Relaxed crystal structures

Co3Pt7 (C2/m), relaxed in r2SCAN:
{"group": "C2/m", "cell": {"a": 13.893, "b": 3.836, "c": 5.45, "beta": 101.13}, "sites": [["Co", "2a", 0, 0, 0], ["Co", "4i", 0.2045, 0, 0.5971], ["Pt", "2c", 0, 0, 0.5], ["Pt", "4i", 0.2016, 0, 0.1078], ["Pt", "4i", 0.3966, 0, 0.6945], ["Pt", "4i", 0.4007, 0, 0.199]]}

Co3Pd7 (C2/m), relaxed in r2SCAN:
{"group": "C2/m", "cell": {"a": 13.94, "b": 3.763, "c": 5.485, "beta": 101.87}, "sites": [["Co", "2a", 0, 0, 0], ["Co", "4i", 0.2008, 0, 0.5993], ["Pd", "2c", 0, 0, 0.5], ["Pd", "4i", 0.2034, 0, 0.1153], ["Pd", "4i", 0.3942, 0, 0.6822], ["Pd", "4i", 0.4027, 0, 0.1866]]}

Ni7Ir3 (C2/m), relaxed in r2SCAN:
{"group": "C2/m", "cell": {"a": 13.015, "b": 3.624, "c": 5.121, "beta": 101}, "sites": [["Ir", "2a", 0, 0, 0], ["Ir", "4i", 0.1994, 0, 0.6064], ["Ni", "2c", 0, 0, 0.5], ["Ni", "4i", 0.1991, 0, 0.0971], ["Ni", "4i", 0.4015, 0, 0.7], ["Ni", "4i", 0.4028, 0, 0.2014]]}

Ni7Rh3 (C2/m), relaxed in r2SCAN:
{"group": "C2/m", "cell": {"a": 12.978, "b": 3.612, "c": 5.101, "beta": 101.34}, "sites": [["Rh", "2a", 0, 0, 0], ["Rh", "4i", 0.1987, 0, 0.6068], ["Ni", "2c", 0, 0, 0.5], ["Ni", "4i", 0.1996, 0, 0.0976], ["Ni", "4i", 0.4014, 0, 0.6992], ["Ni", "4i", 0.402, 0, 0.2003]]}

Ir3Ag7 (Cmmm), relaxed in r2SCAN:
{"group": "Cmmm", "cell": {"a": 4.337, "b": 13.773, "c": 5.596}, "sites": [["Ir", "2a", 0, 0, 0], ["Ir", "4j", 0, 0.2131, 0.5], ["Ag", "2d", 0, 0, 0.5], ["Ag", "4i", 0, 0.1936, 0], ["Ag", "8n", 0, 0.3983, 0.249]]}

Cu3Ag7 (C2/m), no spin, relaxed in r2SCAN:
{"group": "C2/m", "cell": {"a": 14.306, "b": 3.978, "c": 5.605, "beta": 101.85}, "sites": [["Cu", "2a", 0, 0, 0], ["Cu", "4i", 0.2025, 0, 0.5982], ["Ag", "2c", 0, 0, 0.5], ["Ag", "4i", 0.2019, 0, 0.111], ["Ag", "4i", 0.395, 0, 0.6882], ["Ag", "4i", 0.4021, 0, 0.192]]}

IrAg3 (Cmmm), relaxed in r2SCAN:
{"group": "Cmmm", "cell": {"a": 11.501, "b": 16.261, "c": 2.806}, "sites": [["Ir", "4g", 0.1147, 0, 0], ["Ir", "4j", 0, 0.1124, 0.5], ["Ag", "4g", 0.373, 0, 0], ["Ag", "4j", 0, 0.374, 0.5], ["Ag", "8p", 0.122, 0.2449, 0], ["Ag", "8q", 0.2503, 0.1238, 0.5]]}
